Relaxed structures: I41md TaAs(001) on I4/mcm BaTe2(112)

6 cells of TaAs(001) on 1 of BaTe2(112), with [010] along [11-1]; the film is strained by −1.2% and −1.4% in the plane and +1.3% along its normal. The learned potential PET-MAD placed the film on the substrate, for up to three pairs of terminations. DFT then relaxed up to 6 Å on each side of the interface, with the rest of the substrate held and the rest of the film rigid, and the same atoms of each slab alone.

The interface (24 As, 14 Ba, 24 Ta and 28 Te atoms), relaxed in r2SCAN+rVV10:
90
Lattice="6.7786 0 0 0 10.1912 0 0 0 48" pbc="T T F"
Te 5.68 7.645 7.31
Te 4.517 1.152 8.234
Te 4.516 3.946 8.234
Ba 1.087 5.148 8.378
Ba 1.089 10.141 8.381
Te 3.592 7.648 9.136
Te 1.753 2.55 10.686
Ba 4.125 0.016 11.627
Ba 4.123 5.083 11.626
Te 0.747 6.253 11.651
Te 0.749 9.028 11.652
Te 6.461 2.548 12.559
Te 4.729 7.643 14.078
Ba 0.291 0 14.998
Te 3.68 1.152 14.998
Te 3.68 3.944 14.998
Ba 0.291 5.096 14.998
Te 2.631 7.643 15.919
Te 0.899 2.548 17.438
Ba 3.239 0 18.359
Ba 3.239 5.096 18.359
Te 6.628 6.247 18.359
Te 6.628 9.04 18.359
Te 5.579 2.548 19.28
Te 3.847 7.643 20.799
Ba 6.187 0 21.719
Te 2.798 1.152 21.719
Te 2.798 3.944 21.719
Ba 6.187 5.096 21.719
Te 1.748 7.643 22.64
Te 0.017 2.548 24.159
Ba 2.349 0.138 24.934
Ba 2.345 4.961 24.934
Te 5.773 6.216 25.119
Te 5.776 9.076 25.118
Te 3.646 2.552 26.894
Ba 5.738 0.386 28.268
Ba 5.731 4.725 28.275
Te 0.541 7.651 29.324
Te 3.971 7.652 29.263
Te 2.187 0.678 29.661
Te 2.186 4.433 29.66
Ta 0.718 2.555 31.469
Ta 3.785 2.555 31.467
Ta 3.908 5.914 31.533
Ta 3.909 9.389 31.533
Ta 0.579 5.932 31.588
Ta 0.578 9.371 31.588
As 5.633 0.911 32.407
As 5.633 4.201 32.406
As 2.261 7.652 32.513
As 5.619 7.651 32.478
As 2.254 0.856 32.676
As 2.254 4.255 32.675
Ta 0.507 0.864 34.517
Ta 3.988 0.868 34.522
Ta 0.507 4.247 34.516
Ta 3.989 4.243 34.522
Ta 0.553 7.651 34.463
Ta 3.943 7.651 34.475
As 2.247 2.556 35.51
As 5.64 2.556 35.519
As 2.248 5.952 35.495
As 5.639 5.968 35.493
As 5.639 9.335 35.493
As 2.248 9.351 35.495
Ta 2.252 0.858 37.459
Ta 5.642 0.858 37.459
Ta 2.252 4.255 37.459
Ta 5.642 4.255 37.459
Ta 2.252 7.652 37.459
Ta 5.642 7.652 37.459
As 0.558 2.555 38.464
As 3.948 2.555 38.464
As 0.558 5.952 38.464
As 3.948 5.952 38.464
As 0.558 9.349 38.464
As 3.948 9.349 38.464
Ta 2.255 2.546 40.477
Ta 5.644 2.546 40.477
Ta 2.255 5.943 40.477
Ta 5.644 5.943 40.477
Ta 2.255 9.34 40.477
Ta 5.644 9.34 40.477
As 0.557 0.849 41.449
As 3.946 0.849 41.449
As 0.557 4.246 41.449
As 3.946 4.246 41.449
As 0.557 7.643 41.449
As 3.946 7.643 41.449

The strained slab of I41md TaAs(001) alone (24 As and 24 Ta atoms), relaxed in r2SCAN+rVV10:
48
Lattice="6.7786 0 0 0 10.1912 0 0 0 23.04" pbc="T T F"
Ta 0.448 5.969 6.478
Ta 4.274 5.969 6.478
Ta 0.769 2.69 6.577
Ta 3.953 2.691 6.576
Ta 0.758 9.228 6.572
Ta 3.964 9.227 6.571
As 5.75 0.867 7.113
As 2.361 0.859 7.306
As 2.361 4.429 7.401
As 2.361 7.503 7.405
As 5.75 4.202 7.505
As 5.75 7.722 7.521
Ta 0.664 0.865 9.281
Ta 4.058 0.865 9.282
Ta 0.68 4.269 9.403
Ta 4.042 4.269 9.403
Ta 0.683 7.653 9.409
Ta 4.039 7.653 9.409
As 2.361 2.542 10.35
As 5.75 2.536 10.353
As 2.361 5.959 10.406
As 5.75 5.96 10.386
As 2.361 9.381 10.352
As 5.75 9.387 10.354
Ta 2.361 0.866 12.325
Ta 5.75 0.866 12.325
Ta 2.361 4.263 12.325
Ta 5.75 4.263 12.325
Ta 2.361 7.66 12.325
Ta 5.75 7.66 12.325
As 0.667 2.563 13.329
As 4.056 2.563 13.329
As 0.667 5.96 13.329
As 4.056 5.96 13.329
As 0.667 9.357 13.329
As 4.056 9.357 13.329
Ta 2.364 2.554 15.342
Ta 5.753 2.554 15.342
Ta 2.364 5.951 15.342
Ta 5.753 5.951 15.342
Ta 2.364 9.348 15.342
Ta 5.753 9.348 15.342
As 0.666 0.857 16.314
As 4.055 0.857 16.314
As 0.666 4.254 16.314
As 4.055 4.254 16.314
As 0.666 7.651 16.314
As 4.055 7.651 16.314
